Relaxed surfaces of Nb2IrAl3 (P63/mmc)

Miller indices refer to the conventional cell with roughly a = 5.1 Å, c = 8.0 Å. A slab's termination, or an adsorbate's site, needn't be the most stable one. Unless it was free, the lattice is the bulk crystal's, which may come from another functional.

A (10-10) slab (18 Al, 6 Ir and 12 Nb atoms), relaxed in PBEsol:
36
Lattice="5.1624 0 0 0 7.9352 0 0 0 26.7545" pbc="T T F"
Al 2.581 5.951 7.317
Nb 0 4.549 7.782
Nb 0 7.354 7.782
Al 1.226 1.984 8.064
Al 3.937 1.984 8.064
Ir 2.581 0.019 8.795
Ir 2.581 3.949 8.795
Al 1.3 5.951 9.741
Al 3.863 5.951 9.741
Nb 0 0.523 10.422
Al 2.581 1.984 10.372
Nb 0 3.444 10.422
Nb 2.581 4.535 11.878
Al 0 5.951 11.89
Nb 2.581 7.367 11.878
Al 1.321 1.984 12.6
Al 3.842 1.984 12.6
Ir 0 0 13.377
Ir 0 3.968 13.377
Al 1.321 5.951 14.155
Al 3.842 5.951 14.155
Nb 2.581 0.568 14.877
Al 0 1.984 14.865
Nb 2.581 3.4 14.877
Nb 0 4.491 16.332
Nb 0 7.412 16.332
Al 2.581 5.951 16.382
Al 1.3 1.984 17.013
Al 3.863 1.984 17.013
Ir 2.581 3.986 17.959
Ir 2.581 7.916 17.959
Al 1.226 5.951 18.691
Al 3.937 5.951 18.691
Nb 0 0.581 18.972
Nb 0 3.387 18.972
Al 2.581 1.984 19.438

A (11-20) slab (24 Al, 8 Ir and 16 Nb atoms), relaxed in PBEsol:
48
Lattice="7.9352 0 0 0 8.9415 0 0 0 25.1502" pbc="T T F"
Al 1.984 3.517 7.474
Al 5.951 5.425 7.474
Al 5.951 2.929 8.601
Ir 0 4.471 8.631
Ir 3.968 4.471 8.631
Al 1.984 6.012 8.601
Nb 0.598 1.688 8.996
Nb 3.37 1.688 8.996
Nb 4.565 7.253 8.996
Nb 7.337 7.253 8.996
Al 5.951 0.677 9.74
Al 1.984 8.265 9.74
Al 1.984 3.823 10.104
Al 5.951 5.118 10.104
Ir 0 0 11.208
Ir 3.968 0 11.208
Nb 4.508 2.978 11.284
Nb 7.394 2.978 11.284
Nb 0.541 5.963 11.284
Nb 3.427 5.963 11.284
Al 1.984 1.541 11.371
Al 5.951 7.401 11.371
Al 5.951 0.772 12.498
Al 1.984 8.169 12.498
Al 1.984 3.699 12.652
Al 5.951 5.243 12.652
Al 5.951 2.93 13.779
Al 1.984 6.011 13.779
Nb 0.541 1.493 13.866
Nb 3.427 1.493 13.866
Ir 0 4.471 13.942
Ir 3.968 4.471 13.942
Nb 4.508 7.449 13.866
Nb 7.394 7.449 13.866
Al 5.951 0.647 15.046
Al 1.984 8.294 15.046
Al 1.984 3.794 15.411
Al 5.951 5.147 15.411
Nb 4.565 2.783 16.155
Nb 7.337 2.783 16.155
Nb 0.598 6.159 16.155
Nb 3.37 6.159 16.155
Ir 0 0 16.519
Ir 3.968 0 16.519
Al 1.984 1.541 16.549
Al 5.951 7.4 16.549
Al 5.951 0.954 17.677
Al 1.984 7.988 17.677

A (21-30) slab (42 Al, 14 Ir and 28 Nb atoms), relaxed in PBEsol:
84
Lattice="7.9352 0 0 0 13.6583 0 0 0 27.7846" pbc="T T F"
Al 5.951 10.535 7.445
Al 1.984 8.604 7.773
Al 1.984 11.286 8.367
Nb 4.533 12.603 8.632
Nb 7.37 12.603 8.632
Ir 0 9.767 8.742
Ir 3.967 9.767 8.742
Al 5.951 1.466 8.992
Al 5.951 8.235 8.983
Al 1.984 13.598 9.3
Nb 0.589 7.091 9.613
Nb 3.378 7.091 9.613
Al 5.951 10.661 10.055
Al 1.984 2.511 10.228
Nb 4.579 3.731 10.253
Nb 7.324 3.731 10.253
Al 1.984 9.401 10.277
Ir 0.02 1.004 10.431
Ir 3.948 1.004 10.431
Al 5.951 6.228 10.55
Al 1.984 4.935 10.798
Al 5.951 13.146 10.905
Nb 0.527 11.7 11.098
Nb 3.441 11.7 11.098
Nb 4.509 8.764 11.629
Nb 7.394 8.764 11.629
Al 5.951 1.911 11.753
Al 1.984 0.494 11.936
Al 1.984 7.382 11.978
Ir 3.974 5.842 12.126
Ir 7.929 5.842 12.126
Al 5.951 11.215 12.486
Al 5.951 4.366 12.573
Nb 0.54 2.924 12.785
Nb 3.428 2.924 12.785
Al 1.984 9.756 12.759
Nb 4.534 0.017 13.329
Nb 7.369 0.017 13.329
Al 5.951 6.858 13.284
Al 1.984 5.326 13.535
Al 1.984 12.241 13.603
Ir 0 10.732 13.892
Ir 3.968 10.732 13.892
Al 5.951 2.479 14.25
Al 5.951 9.222 14.181
Al 1.984 0.946 14.501
Nb 0.566 7.788 14.456
Nb 3.402 7.788 14.456
Nb 4.508 4.88 15
Nb 7.395 4.88 15
Al 5.951 11.707 15.026
Al 1.984 3.439 15.212
Al 1.984 10.248 15.299
Ir 0.006 1.963 15.659
Ir 3.961 1.963 15.659
Al 5.951 0.423 15.807
Al 5.951 7.311 15.848
Al 1.984 5.894 16.032
Nb 0.542 12.699 16.156
Nb 3.426 12.699 16.156
Nb 4.494 9.763 16.687
Nb 7.409 9.763 16.687
Al 1.984 8.317 16.88
Al 5.951 2.869 16.987
Al 1.984 1.577 17.234
Ir 3.987 6.801 17.354
Ir 7.915 6.801 17.354
Nb 0.611 4.074 17.532
Nb 3.357 4.074 17.532
Al 5.951 12.062 17.507
Al 5.951 5.294 17.556
Al 1.984 10.802 17.73
Nb 4.557 0.714 18.171
Nb 7.346 0.714 18.171
Al 5.951 7.865 18.484
Al 1.984 6.339 18.792
Al 1.984 13.228 18.801
Ir 0 11.696 19.042
Ir 3.968 11.696 19.042
Nb 0.565 8.86 19.153
Nb 3.402 8.86 19.153
Al 5.951 10.177 19.417
Al 5.951 12.86 20.011
Al 1.984 10.928 20.34

A (20-21) slab (30 Al, 10 Ir and 20 Nb atoms), relaxed in PBEsol with the first 23 atoms held:
60
Lattice="5.1624 0 0 2.5812 16.488 0 0 0 25.9413" pbc="T T F"
Nb 5.162 6.579 11.335
Nb 2.581 2.356 11.693
Al 2.581 7.924 11.741
Al 3.895 16.179 11.703
Al 6.43 16.179 11.703
Ir 2.581 14.064 11.895
Al 5.162 3.715 12.049
Nb 5.162 9.283 12.096
Al 3.895 11.948 12.087
Al 6.43 11.948 12.087
Nb 2.581 5.06 12.455
Ir 5.162 1.394 12.971
Nb 5.162 14.217 13.486
Nb 2.581 9.994 13.845
Al 1.313 7.328 13.855
Al 3.849 7.328 13.855
Al 2.581 15.562 13.892
Ir 5.162 5.213 14.046
Nb 2.581 0.433 14.248
Al 1.313 3.098 14.238
Al 3.849 3.098 14.238
Al 5.162 11.353 14.2
Nb 2.581 12.698 14.607
Al 1.248 0.859 7.321
Al 3.915 0.859 7.321
Al 2.581 4.97 7.646
Nb 5.162 3.422 7.728
Al 3.903 13.19 7.718
Al 6.422 13.19 7.718
Ir 5.162 15.295 7.849
Ir 2.581 2.645 8.531
Nb 5.162 6.202 8.503
Nb 2.581 15.37 9.126
Al 3.93 8.588 9.478
Al 6.395 8.588 9.478
Al 2.581 0.423 9.625
Ir 2.581 6.484 9.639
Nb 5.162 11.161 9.723
Al 2.581 12.566 9.856
Nb 5.162 1.653 9.98
Al 1.301 4.298 9.983
Al 3.862 4.298 9.983
Nb 5.162 13.853 10.334
Ir 2.581 10.246 10.754
Ir 5.162 9.008 15.239
Nb 2.581 5.373 15.525
Nb 5.162 1.165 15.917
Al 3.888 15.005 15.936
Al 6.437 15.005 15.936
Nb 2.581 8.209 16.121
Al 5.162 6.674 16.25
Ir 5.162 12.829 16.304
Nb 5.162 3.943 16.496
Al 3.814 10.732 16.469
Al 6.511 10.732 16.469
Al 2.581 2.632 16.564
Ir 2.581 0.244 17.236
Nb 2.581 13.17 17.455
Nb 2.581 15.881 18.109
Al 5.162 14.449 18.263
